Relaxed surfaces of Zr3NaLi2S2Se4 (Fddd)

Miller indices refer to the conventional cell with roughly a = 7.6 Å, b = 22.8 Å, c = 10.9 Å. A slab's termination, or an adsorbate's site, needn't be the most stable one. Unless it was free, the lattice is the bulk crystal's, which may come from another functional.

A (130) slab (16 Li, 8 Na, 16 S, 32 Se and 24 Zr atoms), relaxed in r2SCAN:
96
Lattice="10.9207 0 0 0 16.0579 0 0 0 23.2167" pbc="T T F"
Na 5.356 5.401 7.227
Na 2.834 13.43 7.227
Se 8.287 0.018 7.296
Se 10.755 2.705 7.26
Se 10.824 8.047 7.296
Se 8.357 10.734 7.26
Se 5.534 2.599 7.411
Se 2.657 10.628 7.411
Se 2.607 0.171 7.48
Se 5.583 8.2 7.48
S 2.555 5.338 7.565
S 8.308 5.373 7.584
Li 2.851 7.951 7.61
S 5.635 13.367 7.565
S 10.803 13.402 7.584
Li 5.34 15.98 7.61
Li 2.846 2.788 7.728
Li 5.344 10.817 7.728
Zr 8.109 2.777 7.944
Zr 0.044 5.379 7.873
Zr 8.178 7.956 7.869
Zr 0.081 10.806 7.944
Zr 8.146 13.408 7.873
Zr 0.012 15.985 7.869
Se 5.461 0.006 10.164
Na 0.02 2.713 10.216
S 2.773 2.703 10.228
Zr 5.537 2.727 10.161
Zr 2.65 5.295 10.16
Se 5.466 5.416 10.198
Se 2.729 8.035 10.164
S 5.418 10.732 10.228
Na 8.171 10.742 10.216
Zr 2.654 10.756 10.161
Zr 5.54 13.324 10.16
Se 2.724 13.445 10.198
Zr 2.65 0.101 10.29
Li 8.096 5.275 10.272
Zr 5.54 8.13 10.29
Li 0.095 13.304 10.272
Li 8.088 0.137 10.408
S 8.177 2.693 10.362
Se 10.824 5.504 10.375
Se 8.291 7.965 10.375
Li 0.102 8.166 10.408
S 0.014 10.722 10.362
Se 8.287 13.533 10.375
Se 10.82 15.994 10.375
Li 2.628 2.615 12.809
Se 5.36 2.816 12.842
Se 2.827 5.277 12.842
Li 5.563 10.644 12.809
Se 2.831 10.844 12.842
Se 5.363 13.306 12.842
S 2.716 0.059 12.854
Zr 8.11 2.651 12.926
Li 5.555 5.506 12.945
S 5.474 8.088 12.854
Zr 0.08 10.68 12.926
Li 2.635 13.534 12.945
Na 5.48 0.039 13
S 8.233 0.048 12.989
Se 8.184 5.364 13.019
Na 2.71 8.068 13
S 10.878 8.077 12.989
Se 0.006 13.393 13.019
Zr 0.077 0.025 13.056
Se 0.001 2.746 13.052
Zr 0.08 5.486 13.057
Zr 8.114 8.054 13.056
Se 8.19 10.775 13.052
Zr 8.111 13.515 13.057
Zr 5.473 2.825 15.347
Zr 2.686 5.402 15.344
Zr 5.542 8.004 15.273
Zr 2.718 10.854 15.347
Zr 5.504 13.431 15.344
Zr 2.649 16.033 15.273
Li 10.805 7.992 15.488
Li 8.306 16.021 15.488
Li 10.8 2.83 15.607
S 5.342 5.408 15.633
Li 8.311 10.859 15.607
S 2.848 13.437 15.633
Se 8.068 2.581 15.737
S 0.175 5.443 15.652
Se 0.123 10.61 15.737
S 8.015 13.472 15.652
Se 0.073 0.153 15.805
Se 8.117 8.182 15.805
Se 2.826 2.734 15.92
Se 5.364 10.763 15.92
Se 5.294 0.047 15.957
Na 8.295 5.38 15.989
Se 2.896 8.076 15.957
Na 10.817 13.408 15.989

A (001) slab (8 Li, 4 Na, 8 S, 16 Se and 12 Zr atoms), relaxed in r2SCAN with the first 24 atoms held:
48
Lattice="7.5601 0 0 -3.78 11.3692 0 0 0 23.2946" pbc="T T F"
S 3.78 0 10.23
S 0 0 10.334
Zr 1.89 1.778 10.282
Li 5.67 1.767 10.282
Se -0.047 3.704 10.303
Se 3.827 3.704 10.261
Zr -1.89 5.685 10.282
Na 1.89 5.685 10.282
Se -0.047 7.665 10.261
Se 3.827 7.665 10.303
Li -1.89 9.603 10.282
Zr 1.89 9.591 10.282
Zr 0 0 13.012
Na 3.78 0 13.012
Se 1.843 1.981 13.034
Se 5.717 1.981 12.991
Li 0 3.918 13.012
Zr 3.78 3.906 13.012
S -1.89 5.685 12.96
Zr 0 7.463 13.012
Li 3.78 7.451 13.012
Se -1.937 9.389 12.991
Se 1.937 9.389 13.034
S 1.89 5.685 13.064
Na 0 0 7.23
Se 5.591 1.996 7.35
Se -1.811 9.373 7.35
S 1.89 5.685 7.435
Se 1.905 1.985 7.476
Se 1.875 9.384 7.476
Li 3.73 3.895 7.584
S -1.89 5.685 7.562
Li 0.05 7.474 7.584
Zr 3.78 0 7.794
Zr -0.061 3.927 7.776
Zr 3.841 7.442 7.776
Zr 5.731 1.758 15.518
Zr 1.89 5.685 15.501
Zr -1.951 9.612 15.518
S 0 0 15.733
Li 1.94 1.789 15.71
Li 1.84 9.58 15.71
Se 3.765 3.7 15.819
Se 0.015 7.67 15.819
S 3.78 0 15.86
Se 0.079 3.688 15.945
Se 3.701 7.681 15.945
Na -1.89 5.685 16.065

A (120) slab (16 Li, 8 Na, 16 S, 32 Se and 24 Zr atoms), relaxed in r2SCAN:
96
Lattice="10.9207 0 0 5.4603 13.6533 0 0 0 27.208" pbc="T T F"
Se 8.474 5.761 6.834
Se 13.31 6.513 7.332
Li 6.028 5.733 7.585
Na 2.978 3.64 7.718
Zr 10.882 5.748 7.815
Se 8.344 0.792 8.104
S 5.759 3.461 8.163
S 11.016 3.408 8.261
Zr 8.454 3.49 8.262
Se 2.658 0.89 8.565
Li 5.364 1.079 8.688
Se 5.457 11.935 8.707
Zr 10.869 1.046 8.916
Se 11.085 12.249 9.097
Li 8.335 12.007 9.239
Na 10.734 9.511 9.259
Zr 13.801 11.936 9.393
S 13.586 9.486 9.648
S 7.919 9.463 9.676
Se 5.39 6.824 9.813
Zr 5.219 9.546 9.867
Se 10.807 6.771 10.132
Zr 13.631 7.017 10.085
Li 8.044 7.053 10.136
Se 2.689 4.266 10.617
Zr 5.299 3.931 10.657
Se 8.14 4.363 10.672
Li 10.952 3.995 10.781
Na 8.22 1.572 11.141
Zr 2.93 1.599 11.186
S 5.499 1.543 11.279
S 11.051 1.472 11.332
Se 8.232 12.553 11.757
Zr 10.904 12.761 11.807
Se 13.737 12.519 11.858
Li 5.589 12.688 11.91
Zr 8.363 9.75 12.147
Se 10.982 10.033 12.235
Li 13.624 9.805 12.319
Se 5.501 10.123 12.34
Na 5.368 7.315 12.693
S 8.137 7.359 12.748
S 13.525 7.352 12.737
Zr 10.735 7.368 12.765
Se 5.477 4.618 13.325
Se 10.949 4.68 13.292
Li 2.757 4.864 13.265
Zr 8.302 4.955 13.352
Zr 10.809 1.92 13.856
Li 5.434 2.011 13.943
Se 8.162 2.195 13.916
Se 2.713 2.257 13.883
Zr 13.837 13.16 14.443
S 5.514 13.17 14.46
Na 8.283 13.213 14.515
S 11.046 13.176 14.471
Se 8.15 10.405 14.868
Li 10.947 10.723 14.889
Se 13.59 10.496 14.973
Zr 5.288 10.778 15.061
Li 8.061 7.841 15.298
Zr 13.668 7.768 15.401
Se 10.834 8.009 15.35
Se 5.419 7.975 15.451
S 2.691 5.332 15.929
S 8.061 5.403 15.876
Zr 5.261 5.276 16.022
Na 10.891 5.304 16.067
Li 8.159 2.88 16.427
Se 10.971 2.512 16.536
Se 5.501 2.609 16.591
Zr 2.892 2.944 16.551
Se 8.305 0.104 17.076
Li 5.606 13.476 17.073
Zr 10.941 13.512 17.123
Zr 8.432 10.982 17.341
Se 2.801 0.051 17.395
S 5.731 11.065 17.532
S 10.986 11.043 17.56
Zr 10.77 8.593 17.815
Na 13.838 11.018 17.949
Li 5.316 8.522 17.969
Se 13.487 8.279 18.111
Zr 8.242 5.829 18.292
Li 2.827 5.796 18.52
Se 8.194 8.593 18.501
Se 5.533 5.985 18.643
Zr 10.658 3.385 18.946
S 8.095 3.467 18.947
S 2.432 3.414 19.045
Se 10.767 6.083 19.104
Zr 8.23 1.127 19.393
Na 5.213 3.235 19.49
Li 2.163 1.142 19.623
Se 5.801 0.362 19.876
Se 10.638 1.114 20.374

A (131) slab (12 Li, 6 Na, 12 S, 24 Se and 18 Zr atoms), relaxed in r2SCAN:
72
Lattice="6.6411 0 0 0.1864 14.7035 0 0 0 28.3801" pbc="T T F"
Na 3.117 4.363 7.23
Se 4.394 1.849 7.405
Se 2.028 6.948 7.537
S 6.514 11.535 7.71
Li 5.596 13.924 7.664
Li 0.852 9.264 7.837
Se 3.332 13.211 8.535
Se 5.357 8.191 8.582
S 0.983 3.384 8.838
Zr 2.409 1.173 8.969
Zr 0.172 5.849 9.007
Zr 4.401 10.746 9.066
Zr 1.296 12.067 9.741
Se 6.813 14.668 9.735
Se 4.383 4.894 9.841
Zr 5.286 2.333 9.936
S 2.197 9.744 9.976
Zr 3.216 7.449 10.065
Li 2.109 3.769 11.103
S 3.257 1.403 11.228
Na 6.575 8.804 11.152
Se 5.559 11.396 11.23
Li 4.529 13.789 11.242
Se 1.069 6.249 11.301
S 4.372 7.789 12.332
Se 2.245 12.613 12.293
Na 0.924 0.43 12.368
Se 6.522 2.981 12.384
Li 5.383 5.342 12.449
Li 3.277 10.167 12.373
Zr 4.332 1.842 13.424
Se 3.192 4.325 13.492
Zr 2.262 6.866 13.586
S 5.49 14.137 13.628
Se 1.092 9.316 13.681
Zr 6.737 11.86 13.786
Zr 5.376 8.146 14.594
Se 4.38 10.691 14.699
S 6.623 5.87 14.752
Zr 3.21 13.14 14.794
Se 2.094 0.978 14.888
Zr 0.953 3.461 14.956
Li 6.731 14.665 15.931
Se 5.405 2.322 15.996
Na 4.362 4.873 16.012
Li 2.195 9.84 16.007
S 1.1 12.218 16.048
Se 3.227 7.394 16.087
Li 0.943 6.218 17.138
Se 4.403 13.758 17.079
S 2.029 3.9 17.152
Se 6.554 8.611 17.15
Na 5.538 11.203 17.228
Li 3.177 1.534 17.277
Zr 2.256 12.557 18.315
Zr 6.641 2.97 18.444
S 3.275 10.263 18.404
Se 0.903 0.409 18.539
Se 5.301 5.338 18.645
Zr 4.176 7.94 18.639
Zr 1.071 9.26 19.314
Zr 2.877 4.13 19.412
Zr 5.3 14.158 19.373
S 4.303 1.919 19.542
Se 2.14 6.795 19.845
Se 6.756 11.815 19.798
Li 4.62 10.742 20.543
Li 6.517 6.082 20.716
S 5.599 8.472 20.67
Se 3.444 13.059 20.843
Se 0.892 3.454 20.975
Na 2.169 0.941 21.15
